Relaxed structures from a DFT study of these cases:
- RuO4 adsorbed on a full inhibitor layer of butylphosphonic acid (bound by BuPO3H2 → PC4H10O3* + ½ H2; 5.6 per nm²) on bare TiN(100)
- the reaction [C4H9O3P]H* + RuO4 → [C4H9O3P]ORuO2(OH)* at a full inhibitor layer of butylphosphonic acid (bound by BuPO3H2 → PC4H10O3* + ½ H2; 5.6 per nm²) on bare TiN(100)
- RuO4 adsorbed on a full inhibitor layer of butylphosphonic acid (bound by BuPO3H2 → PC4H10O3* + ½ H2; 5.6 per nm²), less one molecule per cell, on bare TiN(100)
- the reaction RuO4 → RuO3* + O* at a full inhibitor layer of butylphosphonic acid (bound by BuPO3H2 → PC4H10O3* + ½ H2; 5.6 per nm²), less one molecule per cell, on bare TiN(100)

They can include metastable forms and reference structures, such as a clean host or a free molecule. Learned potentials proposed many of the starting structures, and made any amorphous part.

A slab (C40H100N80O34P10RuTi80), relaxed in r2SCAN+rVV10 with the first 80 atoms held:
345
Lattice="13.3585 0 0 0 13.3585 0 0 0 30" pbc="T T F"
N 0 0 6
N 6.679 0 6
Ti 4.676 0.668 6
Ti 11.355 0.668 6
N 2.672 1.336 6
N 9.351 1.336 6
Ti 0.668 2.004 6
Ti 7.347 2.004 6
N 5.343 2.672 6
N 12.023 2.672 6
Ti 3.34 3.34 6
Ti 10.019 3.34 6
N 1.336 4.008 6
N 8.015 4.008 6
Ti 6.011 4.676 6
Ti 12.691 4.676 6
N 4.008 5.343 6
N 10.687 5.343 6
Ti 2.004 6.011 6
Ti 8.683 6.011 6
N 0 6.679 6
N 6.679 6.679 6
Ti 4.676 7.347 6
Ti 11.355 7.347 6
N 2.672 8.015 6
N 9.351 8.015 6
Ti 0.668 8.683 6
Ti 7.347 8.683 6
N 5.343 9.351 6
N 12.023 9.351 6
Ti 3.34 10.019 6
Ti 10.019 10.019 6
N 1.336 10.687 6
N 8.015 10.687 6
Ti 6.011 11.355 6
Ti 12.691 11.355 6
N 4.008 12.023 6
N 10.687 12.023 6
Ti 2.004 12.691 6
Ti 8.683 12.691 6
Ti 0 0 8.112
Ti 6.679 0 8.112
N 4.676 0.668 8.112
N 11.355 0.668 8.112
Ti 2.672 1.336 8.112
Ti 9.351 1.336 8.112
N 0.668 2.004 8.112
N 7.347 2.004 8.112
Ti 5.343 2.672 8.112
Ti 12.023 2.672 8.112
N 3.34 3.34 8.112
N 10.019 3.34 8.112
Ti 1.336 4.008 8.112
Ti 8.015 4.008 8.112
N 6.011 4.676 8.112
N 12.691 4.676 8.112
Ti 4.008 5.343 8.112
Ti 10.687 5.343 8.112
N 2.004 6.011 8.112
N 8.683 6.011 8.112
Ti 0 6.679 8.112
Ti 6.679 6.679 8.112
N 4.676 7.347 8.112
N 11.355 7.347 8.112
Ti 2.672 8.015 8.112
Ti 9.351 8.015 8.112
N 0.668 8.683 8.112
N 7.347 8.683 8.112
Ti 5.343 9.351 8.112
Ti 12.023 9.351 8.112
N 3.34 10.019 8.112
N 10.019 10.019 8.112
Ti 1.336 10.687 8.112
Ti 8.015 10.687 8.112
N 6.011 11.355 8.112
N 12.691 11.355 8.112
Ti 4.008 12.023 8.112
Ti 10.687 12.023 8.112
N 2.004 12.691 8.112
N 8.683 12.691 8.112
Ti 4.675 0.672 10.226
Ti 11.356 0.667 10.22
Ti 0.667 2.008 10.226
Ti 7.348 2.002 10.221
Ti 3.342 3.337 10.22
Ti 10.018 3.343 10.226
Ti 6.011 4.678 10.226
Ti 12.691 4.673 10.22
Ti 2.003 6.014 10.225
Ti 8.684 6.009 10.22
Ti 4.677 7.344 10.219
Ti 11.354 7.35 10.226
Ti 0.668 8.68 10.219
Ti 7.347 8.685 10.226
Ti 3.339 10.022 10.225
Ti 10.02 10.016 10.219
Ti 6.012 11.352 10.219
Ti 12.69 11.359 10.225
Ti 2.005 12.689 10.219
Ti 8.683 12.695 10.226
N 0.002 0.002 10.257
N 6.679 0 10.256
N 2.671 1.336 10.256
N 9.352 1.338 10.258
N 5.345 2.673 10.259
N 12.022 2.672 10.257
N 1.338 4.009 10.257
N 8.014 4.007 10.257
N 4.007 5.342 10.256
N 10.688 5.345 10.258
N -0.001 6.678 10.256
N 6.681 6.68 10.258
N 2.673 8.016 10.256
N 9.35 8.014 10.257
N 5.343 9.35 10.255
N 12.024 9.352 10.256
N 1.335 10.686 10.255
N 8.017 10.688 10.256
N 4.009 12.024 10.256
N 10.686 12.023 10.255
N 4.668 0.685 12.302
N 11.362 0.652 12.283
N 0.661 2.021 12.301
N 7.354 1.987 12.284
N 3.347 3.322 12.282
N 10.012 3.358 12.301
N 6.004 4.692 12.302
N 12.697 4.659 12.282
N 1.996 6.028 12.301
N 8.689 5.995 12.282
N 4.682 7.329 12.281
N 11.347 7.365 12.301
N 0.674 8.666 12.281
N 7.34 8.7 12.303
N 3.331 10.035 12.299
N 10.025 10.002 12.281
N 6.017 11.336 12.28
N 12.683 11.373 12.3
N 2.01 12.674 12.281
N 8.676 12.709 12.301
Ti 0 0.003 12.367
Ti 6.683 -0.001 12.381
Ti 2.678 1.336 12.381
Ti 9.351 1.339 12.369
Ti 5.344 2.674 12.374
Ti 12.028 2.673 12.384
Ti 1.335 4.01 12.367
Ti 8.02 4.008 12.386
Ti 4.013 5.343 12.381
Ti 10.686 5.346 12.369
Ti 0.004 6.679 12.383
Ti 6.679 6.681 12.372
Ti 2.669 8.016 12.364
Ti 9.355 8.015 12.385
Ti 5.348 9.35 12.379
Ti 12.021 9.354 12.365
Ti 1.34 10.687 12.379
Ti 8.015 10.689 12.364
Ti 4.004 12.023 12.364
Ti 10.692 12.024 12.38
O 2.493 1.207 14.346
O 11.841 2.552 14.349
O 7.836 3.884 14.349
O 3.83 5.211 14.347
O 13.176 6.548 14.348
O 9.17 7.881 14.348
O 5.157 9.213 14.343
O 1.154 10.556 14.345
O 10.509 11.897 14.344
O 6.493 13.214 14.343
O 0.203 0.101 14.433
O 9.554 1.444 14.434
O 5.55 2.772 14.442
O 1.54 4.103 14.431
O 10.886 5.446 14.434
O 6.885 6.77 14.44
O 2.868 8.103 14.426
O 12.222 9.453 14.431
O 8.221 10.789 14.426
O 4.199 12.113 14.426
P 1.311 0.825 15.226
P 10.659 2.17 15.232
P 6.661 3.492 15.238
P 2.646 4.828 15.225
P 11.991 6.17 15.229
P 7.985 7.508 15.231
P 3.974 8.828 15.22
P 13.328 10.178 15.224
P 9.323 11.519 15.222
P 5.31 12.83 15.221
H 8.919 0.261 15.275
H 4.915 1.573 15.291
H 0.897 2.921 15.287
H 10.239 4.266 15.293
H 6.249 5.586 15.31
H 2.228 6.923 15.279
H 11.583 8.27 15.277
H 7.586 9.612 15.259
H 3.558 10.925 15.272
H 12.923 12.277 15.28
O 4.76 0.779 15.883
O 0.756 2.131 15.887
O 10.102 3.475 15.893
O 6.109 4.796 15.91
O 2.087 6.135 15.882
O 11.438 7.482 15.88
O 7.424 8.826 15.862
O 3.411 10.135 15.872
O 12.774 11.487 15.88
O 8.761 12.827 15.87
H 11.332 0.175 16.284
H 7.327 1.485 16.259
H 3.298 2.832 16.297
H 12.632 4.176 16.325
H 4.636 6.835 16.296
H 0.616 8.181 16.308
H 9.968 9.526 16.318
H 5.966 10.822 16.265
H 1.967 12.185 16.294
H 8.627 5.532 16.382
C 11.191 1.202 16.634
C 7.19 2.505 16.627
C 3.173 3.864 16.633
C 12.519 5.215 16.645
C 4.5 7.866 16.631
C 0.493 9.216 16.637
C 9.846 10.564 16.639
C 5.828 11.846 16.618
C 1.84 13.216 16.633
C 8.512 6.581 16.668
H 2.837 0.243 16.859
H 12.182 1.597 16.865
H 8.179 2.89 16.881
H 4.171 4.249 16.857
H 0.163 5.595 16.851
H 9.514 6.969 16.866
H 5.494 8.258 16.861
H 1.491 9.6 16.861
H 10.845 10.95 16.857
H 6.82 12.235 16.861
H 5.262 2.299 17.607
H 3.945 11.501 17.634
H 9.312 0.879 17.668
H 1.291 3.583 17.674
H 10.661 4.93 17.735
H 2.614 7.567 17.657
H 11.972 8.928 17.679
H 7.978 10.259 17.691
H 13.319 12.919 17.669
H 6.681 6.254 17.779
C 10.318 1.234 17.891
C 6.296 2.518 17.871
C 2.301 3.934 17.888
C 11.666 5.316 17.913
C 7.653 6.728 17.928
C 3.618 7.927 17.88
C 12.977 9.297 17.89
C 8.974 10.658 17.892
C 4.938 11.884 17.863
C 0.966 13.278 17.887
H 7.467 7.791 18.116
H 0.872 0.96 18.216
H 2.215 4.976 18.215
H 11.559 6.369 18.196
H 3.522 8.968 18.207
H 12.877 10.343 18.198
H 8.85 11.709 18.174
H 4.815 12.92 18.193
H 10.222 2.263 18.256
H 6.312 3.518 18.32
H 6.846 0.513 18.408
H 3.044 2.069 18.644
H 4.388 6.071 18.643
H 5.75 10.045 18.62
H 1.724 11.416 18.642
H 11.098 12.713 18.576
H 0.375 7.453 18.688
H 9.769 8.853 18.733
H 12.437 3.499 18.759
C 6.78 1.495 18.892
C 10.927 0.36 18.983
C 2.899 3.093 19.01
H 8.551 5.065 18.973
C 4.212 7.091 19.009
C 0.221 8.485 19.03
C 5.547 11.058 18.991
C 1.566 12.439 19.01
C 12.308 4.547 19.062
C 8.337 6.124 19.149
C 9.598 9.889 19.05
H 11.916 0.752 19.241
H 7.792 1.757 19.202
H 3.9 3.469 19.247
H 13.318 4.936 19.23
H 9.309 6.611 19.287
H 5.198 7.488 19.268
H 1.218 8.875 19.261
H 10.587 10.306 19.266
H 6.521 11.481 19.259
H 2.561 12.826 19.254
H 4.884 1.067 19.869
H 2.357 6.618 20.034
H 3.694 10.54 20
H 9.086 13.215 20.017
C 5.891 1.41 20.123
H 1.061 2.653 20.081
H 11.734 8.068 20.094
H 7.759 9.486 20.125
H 13.078 11.988 20.06
C 10.071 0.275 20.236
H 10.508 4.197 20.228
C 4.668 10.98 20.231
C 2.052 3.07 20.274
C 3.34 7.044 20.254
C 12.726 8.485 20.289
C 8.75 9.904 20.313
C 0.709 12.404 20.266
C 11.509 4.613 20.355
H 6.622 5.629 20.394
C 7.511 6.265 20.42
H 5.792 2.385 20.605
H 7.183 7.297 20.566
H 0.565 0.048 20.675
H 9.91 1.264 20.668
H 1.912 4.077 20.674
H 11.397 5.645 20.697
H 3.18 8.045 20.662
H 12.588 9.498 20.673
H 8.616 10.921 20.689
H 4.491 11.972 20.652
O 8.473 3.262 20.766
H 6.305 0.722 20.865
H 3.8 6.437 21.035
H 5.135 10.37 21.007
H 1.174 11.793 21.043
H 10.538 13.007 20.999
H 2.526 2.47 21.053
H 13.187 7.89 21.08
H 9.212 9.314 21.107
H 12 4.056 21.155
H 8.093 5.984 21.299
Ru 8.218 3.211 22.457
O 6.609 3.646 22.799
O 8.527 1.631 23.005
O 9.288 4.305 23.199

A slab (C40H100N80O34P10RuTi80), relaxed in r2SCAN+rVV10 with the first 80 atoms held:
345
Lattice="13.3585 0 0 0 13.3585 0 0 0 30" pbc="T T F"
N 0 0 6
N 6.679 0 6
Ti 4.676 0.668 6
Ti 11.355 0.668 6
N 2.672 1.336 6
N 9.351 1.336 6
Ti 0.668 2.004 6
Ti 7.347 2.004 6
N 5.343 2.672 6
N 12.023 2.672 6
Ti 3.34 3.34 6
Ti 10.019 3.34 6
N 1.336 4.008 6
N 8.015 4.008 6
Ti 6.011 4.676 6
Ti 12.691 4.676 6
N 4.008 5.343 6
N 10.687 5.343 6
Ti 2.004 6.011 6
Ti 8.683 6.011 6
N 0 6.679 6
N 6.679 6.679 6
Ti 4.676 7.347 6
Ti 11.355 7.347 6
N 2.672 8.015 6
N 9.351 8.015 6
Ti 0.668 8.683 6
Ti 7.347 8.683 6
N 5.343 9.351 6
N 12.023 9.351 6
Ti 3.34 10.019 6
Ti 10.019 10.019 6
N 1.336 10.687 6
N 8.015 10.687 6
Ti 6.011 11.355 6
Ti 12.691 11.355 6
N 4.008 12.023 6
N 10.687 12.023 6
Ti 2.004 12.691 6
Ti 8.683 12.691 6
Ti 0 0 8.112
Ti 6.679 0 8.112
N 4.676 0.668 8.112
N 11.355 0.668 8.112
Ti 2.672 1.336 8.112
Ti 9.351 1.336 8.112
N 0.668 2.004 8.112
N 7.347 2.004 8.112
Ti 5.343 2.672 8.112
Ti 12.023 2.672 8.112
N 3.34 3.34 8.112
N 10.019 3.34 8.112
Ti 1.336 4.008 8.112
Ti 8.015 4.008 8.112
N 6.011 4.676 8.112
N 12.691 4.676 8.112
Ti 4.008 5.343 8.112
Ti 10.687 5.343 8.112
N 2.004 6.011 8.112
N 8.683 6.011 8.112
Ti 0 6.679 8.112
Ti 6.679 6.679 8.112
N 4.676 7.347 8.112
N 11.355 7.347 8.112
Ti 2.672 8.015 8.112
Ti 9.351 8.015 8.112
N 0.668 8.683 8.112
N 7.347 8.683 8.112
Ti 5.343 9.351 8.112
Ti 12.023 9.351 8.112
N 3.34 10.019 8.112
N 10.019 10.019 8.112
Ti 1.336 10.687 8.112
Ti 8.015 10.687 8.112
N 6.011 11.355 8.112
N 12.691 11.355 8.112
Ti 4.008 12.023 8.112
Ti 10.687 12.023 8.112
N 2.004 12.691 8.112
N 8.683 12.691 8.112
Ti 4.675 0.672 10.225
Ti 11.357 0.667 10.221
Ti 0.668 2.009 10.229
Ti 7.35 2.002 10.221
Ti 3.341 3.336 10.224
Ti 10.018 3.344 10.229
Ti 6.011 4.679 10.228
Ti 12.694 4.673 10.223
Ti 2.003 6.015 10.233
Ti 8.681 6.009 10.221
Ti 4.679 7.344 10.222
Ti 11.354 7.349 10.228
Ti 0.669 8.678 10.222
Ti 7.347 8.684 10.223
Ti 3.337 10.021 10.227
Ti 10.02 10.015 10.22
Ti 6.013 11.352 10.219
Ti 12.69 11.358 10.226
Ti 2.005 12.688 10.22
Ti 8.683 12.696 10.225
N 0.002 0.002 10.256
N 6.679 0 10.255
N 2.671 1.335 10.255
N 9.354 1.338 10.257
N 5.346 2.674 10.256
N 12.022 2.672 10.257
N 1.339 4.01 10.259
N 8.014 4.007 10.259
N 4.006 5.342 10.256
N 10.688 5.345 10.258
N -0.001 6.678 10.259
N 6.68 6.68 10.26
N 2.674 8.015 10.258
N 9.35 8.014 10.258
N 5.342 9.351 10.255
N 12.025 9.352 10.256
N 1.335 10.685 10.256
N 8.017 10.688 10.255
N 4.01 12.024 10.254
N 10.686 12.022 10.255
N 4.669 0.685 12.297
N 11.362 0.651 12.281
N 0.662 2.021 12.305
N 7.356 1.988 12.283
N 3.348 3.324 12.29
N 10.01 3.358 12.304
N 6.002 4.692 12.302
N 12.698 4.658 12.285
N 2.001 6.027 12.32
N 8.688 5.993 12.277
N 4.682 7.331 12.282
N 11.345 7.364 12.302
N 0.674 8.664 12.281
N 7.34 8.704 12.289
N 3.331 10.036 12.301
N 10.024 10 12.279
N 6.018 11.338 12.279
N 12.682 11.372 12.299
N 2.01 12.672 12.279
N 8.676 12.708 12.299
Ti 0 0.001 12.362
Ti 6.686 -0.001 12.38
Ti 2.677 1.338 12.381
Ti 9.35 1.342 12.365
Ti 5.343 2.667 12.363
Ti 12.032 2.673 12.384
Ti 1.342 4.013 12.368
Ti 8.015 4.012 12.392
Ti 4.01 5.341 12.361
Ti 10.686 5.343 12.367
Ti 0.007 6.678 12.388
Ti 6.671 6.68 12.4
Ti 2.671 8.016 12.365
Ti 9.357 8.015 12.396
Ti 5.348 9.354 12.379
Ti 12.02 9.352 12.362
Ti 1.341 10.687 12.382
Ti 8.014 10.69 12.362
Ti 4.006 12.027 12.359
Ti 10.693 12.024 12.38
O 2.497 1.199 14.346
O 11.844 2.546 14.344
O 9.162 7.871 14.345
O 5.16 9.237 14.345
O 1.143 10.551 14.342
O 10.503 11.888 14.34
O 6.496 13.226 14.343
O 0.206 0.088 14.427
O 9.555 1.437 14.431
O 5.553 2.738 14.423
O 7.811 3.9 14.362
O 3.869 5.201 14.411
O 10.878 5.441 14.432
O 13.165 6.549 14.353
O 6.865 6.8 14.375
O 2.884 8.106 14.438
O 12.213 9.447 14.428
O 8.212 10.781 14.421
O 4.204 12.13 14.422
O 1.565 4.112 14.453
P 1.312 0.812 15.221
P 10.663 2.16 15.226
P 6.639 3.478 15.236
P 11.977 6.173 15.229
P 7.956 7.477 15.204
P 3.975 8.862 15.225
P 13.318 10.172 15.221
H 3.559 10.962 15.247
P 9.317 11.506 15.216
P 5.315 12.841 15.223
H 8.919 0.248 15.271
H 4.899 1.574 15.291
H 0.906 2.911 15.281
H 10.243 4.257 15.29
P 2.646 4.839 15.268
H 5.305 5.13 15.289
H 2.258 6.949 15.283
H 11.562 8.269 15.279
H 7.566 9.578 15.271
H 12.919 12.271 15.274
O 3.394 10.174 15.847
O 4.763 0.785 15.893
O 0.75 2.119 15.873
O 10.107 3.464 15.889
O 5.968 4.727 15.907
O 2.094 6.163 15.891
O 11.417 7.481 15.88
O 7.421 8.793 15.871
O 12.762 11.482 15.873
O 8.759 12.815 15.867
H 11.341 0.161 16.263
H 7.366 1.509 16.264
H 12.639 4.186 16.309
H 8.559 5.468 16.299
H 0.616 8.18 16.306
H 9.956 9.507 16.295
H 5.962 10.83 16.275
H 1.979 12.177 16.289
H 3.27 2.854 16.395
H 4.673 6.913 16.383
C 11.2 1.184 16.62
C 7.214 2.527 16.632
C 12.506 5.218 16.643
C 8.465 6.508 16.619
C 0.482 9.213 16.636
C 9.837 10.542 16.626
C 5.836 11.859 16.62
C 1.837 13.206 16.629
C 3.112 3.888 16.717
C 4.506 7.954 16.67
H 9.473 6.873 16.834
H 2.828 0.244 16.866
H 12.191 1.579 16.854
H 8.205 2.925 16.861
H 0.142 5.616 16.857
H 5.491 8.373 16.888
H 1.475 9.606 16.865
H 10.835 10.924 16.852
H 6.833 12.242 16.851
H 4.083 4.275 17.032
H 1.132 3.643 17.527
H 9.324 0.848 17.652
H 5.311 2.292 17.662
H 10.642 4.901 17.705
H 6.615 6.203 17.701
H 2.638 7.617 17.718
H 11.958 8.906 17.666
H 7.96 10.239 17.662
H 3.964 11.527 17.659
H 13.316 12.869 17.653
C 10.328 1.205 17.877
C 6.351 2.527 17.897
C 2.112 3.956 17.875
C 11.643 5.285 17.905
C 7.601 6.634 17.877
C 3.617 8.056 17.911
C 12.957 9.284 17.884
C 8.958 10.624 17.875
C 4.957 11.922 17.872
C 0.952 13.253 17.876
H 7.452 7.694 18.109
H 0.831 0.932 18.202
H 10.229 2.232 18.246
H 2.018 4.997 18.203
H 11.53 6.329 18.214
H 3.455 9.112 18.154
H 12.845 10.328 18.194
H 8.844 11.671 18.173
H 4.83 12.965 18.177
H 6.363 3.527 18.342
H 6.966 0.536 18.403
H 1.743 11.411 18.646
H 11.119 12.685 18.55
H 2.9 2.127 18.713
H 12.445 3.455 18.705
H 0.391 7.452 18.679
H 9.74 8.798 18.688
H 5.777 10.107 18.673
H 4.455 6.311 18.842
C 6.886 1.511 18.902
H 8.44 4.9 18.858
C 10.94 0.329 18.964
C 12.261 4.483 19.049
C 0.202 8.476 19.027
C 9.567 9.829 19.023
C 5.581 11.131 19.015
C 1.566 12.433 19.006
C 2.508 3.087 19.072
C 8.251 5.958 19.08
C 4.261 7.358 19.103
H 11.925 0.725 19.229
H 7.899 1.796 19.19
H 2.553 12.839 19.249
H 13.245 4.9 19.295
H 9.236 6.408 19.251
H 5.242 7.804 19.294
H 1.183 8.893 19.279
H 10.554 10.24 19.259
H 6.56 11.559 19.256
H 4.443 3.995 19.493
H 1.602 2.852 19.641
H 5.007 1.112 19.921
C 3.508 3.754 20.005
H 9.1 13.159 19.985
H 10.408 4.015 20.075
H 11.715 7.985 20.061
H 7.723 9.382 20.073
H 3.738 10.659 20.057
H 13.086 11.952 20.057
C 10.081 0.227 20.213
C 6.041 1.384 20.157
H 2.447 6.94 20.222
C 11.384 4.455 20.291
H 6.483 5.505 20.258
C 7.416 6.07 20.346
C 12.686 8.44 20.272
C 8.703 9.822 20.275
C 4.717 11.096 20.267
C 0.707 12.391 20.261
H 3.093 4.682 20.402
C 3.418 7.421 20.368
H 7.157 7.111 20.555
H 8.541 10.835 20.649
H 0.54 0.036 20.661
H 9.915 1.211 20.653
H 6.024 2.325 20.709
H 11.21 5.462 20.68
H 3.231 8.454 20.668
H 12.502 9.447 20.655
H 4.553 12.1 20.662
H 6.447 0.625 20.829
H 3.755 3.11 20.849
H 1.183 11.798 21.045
H 10.554 12.958 20.971
H 11.84 3.867 21.091
H 13.157 7.863 21.07
H 9.17 9.244 21.073
H 5.187 10.502 21.054
O 8.39 3.131 21.151
H 7.958 5.684 21.21
H 3.918 6.921 21.199
Ru 8.785 3.161 22.814
O 10.166 2.201 23.063
O 9.102 4.768 23.267
O 7.479 2.547 23.706
